Relaxed surfaces of AlGaO3 (C2/m)

Miller indices refer to the conventional cell with roughly a = 12.1 Å, b = 3.0 Å, c = 5.7 Å, beta = 103.6°. A slab's termination, or an adsorbate's site, needn't be the most stable one. Unless it was free, the lattice is the bulk crystal's, which may come from another functional.

A (100) slab (4 Al, 4 Ga and 12 O atoms), relaxed in r2SCAN:
20
Lattice="2.986 0 0 0 5.7019 0 0 0 23.8631" pbc="T T F"
O 0 0.197 7.014
O 0 2.736 7.035
Ga 1.493 1.462 7.268
Al 0 4.322 7.858
O 1.493 4.337 8.822
O 1.493 1.441 9.181
Al 0 1.472 10.108
Ga 1.493 4.259 10.795
O 0 3.034 10.902
O 0 5.635 11.006
O 1.493 4.421 12.857
O 1.493 1.319 12.962
Ga 0 0.095 13.068
Al 1.493 2.881 13.755
O 0 2.913 14.682
O 0 0.017 15.041
Al 1.493 0.031 16.005
Ga 0 2.891 16.595
O 1.493 1.617 16.828
O 1.493 4.157 16.849

A (100) slab with F added as an adsorbate (8 Al, 1 F, 8 Ga and 24 O atoms, net moment 1 μB), relaxed in r2SCAN with the first 26 atoms held:
41
Lattice="-5.972 0 0 -2.986 -5.7019 0 0 0 23.8631" pbc="T T F"
O -5.972 -5.505 5.764
O -2.986 -5.505 5.764
O -5.972 -2.966 5.785
O -2.986 -2.966 5.785
Ga -7.465 -4.239 6.018
Ga -4.479 -4.239 6.018
Al -5.972 -1.38 6.608
Al -2.986 -1.38 6.608
O -4.479 -1.365 7.572
O -1.493 -1.365 7.572
O -7.465 -4.261 7.931
O -4.479 -4.261 7.931
Al -5.972 -4.23 8.858
Al -2.986 -4.23 8.858
Ga -4.479 -1.443 9.545
Ga -1.493 -1.443 9.545
O -5.972 -2.667 9.652
O -2.986 -2.667 9.652
O -5.972 -0.067 9.756
O -2.986 -0.067 9.756
O -4.479 -1.281 11.607
O -1.493 -1.281 11.607
O -7.465 -4.383 11.712
O -4.479 -4.383 11.712
Ga -5.972 -5.607 11.818
Ga -2.986 -5.607 11.818
Al -4.481 -2.819 12.493
Al -1.49 -2.819 12.493
O -5.972 -2.795 13.39
O -2.986 -2.747 13.388
O -2.987 -5.692 13.774
O -5.974 -5.701 13.945
Al -7.622 -5.679 15.002
Al -4.323 -5.679 15.001
Ga -2.986 -2.867 15.305
Ga -5.971 -2.762 15.304
O -7.379 -4.018 15.486
O -4.563 -4.018 15.487
O -4.396 -1.624 15.547
O -1.575 -1.624 15.547
F -2.985 -5.656 16.28

A (100) slab with F added as an adsorbate (8 Al, 1 F, 8 Ga and 24 O atoms, net moment 1 μB), relaxed in r2SCAN with the first 26 atoms held:
41
Lattice="-5.972 0 0 -2.986 -5.7019 0 0 0 23.8631" pbc="T T F"
O -5.972 -5.505 5.764
O -2.986 -5.505 5.764
O -5.972 -2.966 5.785
O -2.986 -2.966 5.785
Ga -7.465 -4.239 6.018
Ga -4.479 -4.239 6.018
Al -5.972 -1.38 6.608
Al -2.986 -1.38 6.608
O -4.479 -1.365 7.572
O -1.493 -1.365 7.572
O -7.465 -4.261 7.931
O -4.479 -4.261 7.931
Al -5.972 -4.23 8.858
Al -2.986 -4.23 8.858
Ga -4.479 -1.443 9.545
Ga -1.493 -1.443 9.545
O -5.972 -2.667 9.652
O -2.986 -2.667 9.652
O -5.972 -0.067 9.756
O -2.986 -0.067 9.756
O -4.479 -1.281 11.607
O -1.493 -1.281 11.607
O -7.465 -4.383 11.712
O -4.479 -4.383 11.712
Ga -5.972 -5.607 11.818
Ga -2.986 -5.607 11.818
Al -4.464 -2.819 12.531
Al -1.507 -2.819 12.532
O -5.971 -2.794 13.422
O -2.985 -2.789 13.496
O -2.987 -5.694 13.762
O -2.988 -0.008 13.762
Al -7.468 -5.688 14.721
Al -4.478 -5.681 14.721
Ga -5.97 -2.816 15.338
O -7.431 -4.105 15.512
O -4.515 -4.103 15.516
O -1.46 -1.545 15.545
O -4.513 -1.544 15.553
Ga -2.989 -2.817 15.66
F -2.964 -2.88 17.468

A (100) slab with F added as an adsorbate (8 Al, 1 F, 8 Ga and 24 O atoms, net moment 1 μB), relaxed in r2SCAN with the first 26 atoms held:
41
Lattice="-5.972 0 0 -2.986 -5.7019 0 0 0 23.8631" pbc="T T F"
O -5.972 -5.505 5.764
O -2.986 -5.505 5.764
O -5.972 -2.966 5.785
O -2.986 -2.966 5.785
Ga -7.465 -4.239 6.018
Ga -4.479 -4.239 6.018
Al -5.972 -1.38 6.608
Al -2.986 -1.38 6.608
O -4.479 -1.365 7.572
O -1.493 -1.365 7.572
O -7.465 -4.261 7.931
O -4.479 -4.261 7.931
Al -5.972 -4.23 8.858
Al -2.986 -4.23 8.858
Ga -4.479 -1.443 9.545
Ga -1.493 -1.443 9.545
O -5.972 -2.667 9.652
O -2.986 -2.667 9.652
O -5.972 -0.067 9.756
O -2.986 -0.067 9.756
O -4.479 -1.281 11.607
O -1.493 -1.281 11.607
O -7.465 -4.383 11.712
O -4.479 -4.383 11.712
Ga -5.972 -5.607 11.818
Ga -2.986 -5.607 11.818
Al -4.498 -2.816 12.521
Al -1.479 -2.824 12.528
O -2.989 -2.796 13.429
O -5.973 -2.796 13.488
O -5.964 -5.682 13.775
O -2.989 -5.685 13.779
Al -7.464 -5.689 14.744
Al -4.476 -5.593 14.706
Ga -3.031 -2.873 15.337
O -7.5 -4.09 15.517
Ga -5.953 -2.854 15.499
O -4.448 -1.566 15.528
O -1.613 -1.497 15.506
O -4.477 -4.114 15.628
F -6.501 -2.212 17.186

A (100) slab (8 Al, 8 Ga and 24 O atoms), relaxed in HSE06+D4 with the first 26 atoms held:
40
Lattice="-5.972 0 0 -2.986 -5.7019 0 0 0 23.8631" pbc="T T F"
O -5.972 -5.505 5.764
O -2.986 -5.505 5.764
O -5.972 -2.966 5.785
O -2.986 -2.966 5.785
Ga -7.465 -4.239 6.018
Ga -4.479 -4.239 6.018
Al -5.972 -1.38 6.608
Al -2.986 -1.38 6.608
O -4.479 -1.365 7.572
O -1.493 -1.365 7.572
O -7.465 -4.261 7.931
O -4.479 -4.261 7.931
Al -5.972 -4.23 8.858
Al -2.986 -4.23 8.858
Ga -4.479 -1.443 9.545
Ga -1.493 -1.443 9.545
O -5.972 -2.667 9.652
O -2.986 -2.667 9.652
O -5.972 -0.067 9.756
O -2.986 -0.067 9.756
O -4.479 -1.281 11.607
O -1.493 -1.281 11.607
O -7.465 -4.383 11.712
O -4.479 -4.383 11.712
Ga -5.972 -5.607 11.818
Ga -2.986 -5.607 11.818
Al -4.479 -2.821 12.491
Al -1.493 -2.821 12.491
O -5.972 -2.788 13.41
O -2.986 -2.788 13.41
O -5.972 -5.687 13.781
O -2.986 -5.687 13.781
Al -7.465 -5.671 14.738
Al -4.479 -5.671 14.738
Ga -5.972 -2.811 15.314
Ga -2.986 -2.811 15.314
O -7.465 -4.082 15.552
O -4.479 -4.082 15.552
O -4.479 -1.548 15.575
O -1.493 -1.548 15.575

A (100) slab with F added as an adsorbate (8 Al, 1 F, 8 Ga and 24 O atoms, net moment 1 μB), relaxed in HSE06+D4 with the first 26 atoms held:
41
Lattice="-5.972 0 0 -2.986 -5.7019 0 0 0 23.8631" pbc="T T F"
O -5.972 -5.505 5.764
O -2.986 -5.505 5.764
O -5.972 -2.966 5.785
O -2.986 -2.966 5.785
Ga -7.465 -4.239 6.018
Ga -4.479 -4.239 6.018
Al -5.972 -1.38 6.608
Al -2.986 -1.38 6.608
O -4.479 -1.365 7.572
O -1.493 -1.365 7.572
O -7.465 -4.261 7.931
O -4.479 -4.261 7.931
Al -5.972 -4.23 8.858
Al -2.986 -4.23 8.858
Ga -4.479 -1.443 9.545
Ga -1.493 -1.443 9.545
O -5.972 -2.667 9.652
O -2.986 -2.667 9.652
O -5.972 -0.067 9.756
O -2.986 -0.067 9.756
O -4.479 -1.281 11.607
O -1.493 -1.281 11.607
O -7.465 -4.383 11.712
O -4.479 -4.383 11.712
Ga -5.972 -5.607 11.818
Ga -2.986 -5.607 11.818
Al -4.481 -2.819 12.479
Al -1.491 -2.819 12.479
O -5.972 -2.805 13.361
O -2.986 -2.734 13.361
O -2.986 -5.699 13.767
O -2.986 -0.004 13.923
Al -7.644 -5.686 15.003
Al -4.301 -5.686 15.003
Ga -2.986 -2.872 15.268
Ga -5.972 -2.771 15.267
O -7.382 -4.024 15.445
O -4.561 -4.024 15.445
O -4.399 -1.631 15.508
O -1.572 -1.631 15.508
F -2.986 -5.661 16.284

A (100) slab with F added as an adsorbate (8 Al, 1 F, 8 Ga and 24 O atoms, net moment 1 μB), relaxed in HSE06+D4 with the first 26 atoms held:
41
Lattice="-5.972 0 0 -2.986 -5.7019 0 0 0 23.8631" pbc="T T F"
O -5.972 -5.505 5.764
O -2.986 -5.505 5.764
O -5.972 -2.966 5.785
O -2.986 -2.966 5.785
Ga -7.465 -4.239 6.018
Ga -4.479 -4.239 6.018
Al -5.972 -1.38 6.608
Al -2.986 -1.38 6.608
O -4.479 -1.365 7.572
O -1.493 -1.365 7.572
O -7.465 -4.261 7.931
O -4.479 -4.261 7.931
Al -5.972 -4.23 8.858
Al -2.986 -4.23 8.858
Ga -4.479 -1.443 9.545
Ga -1.493 -1.443 9.545
O -5.972 -2.667 9.652
O -2.986 -2.667 9.652
O -5.972 -0.067 9.756
O -2.986 -0.067 9.756
O -4.479 -1.281 11.607
O -1.493 -1.281 11.607
O -7.465 -4.383 11.712
O -4.479 -4.383 11.712
Ga -5.972 -5.607 11.818
Ga -2.986 -5.607 11.818
Al -4.497 -2.816 12.499
Al -1.479 -2.825 12.506
O -2.989 -2.797 13.397
O -5.972 -2.795 13.456
O -5.965 -5.684 13.755
O -2.989 -5.689 13.763
Al -7.461 -5.692 14.713
Al -4.478 -5.596 14.675
Ga -3.03 -2.88 15.292
Ga -5.948 -2.858 15.438
O -7.497 -4.089 15.476
O -4.444 -1.574 15.484
O -1.614 -1.503 15.468
O -4.477 -4.114 15.586
F -6.527 -2.164 17.107
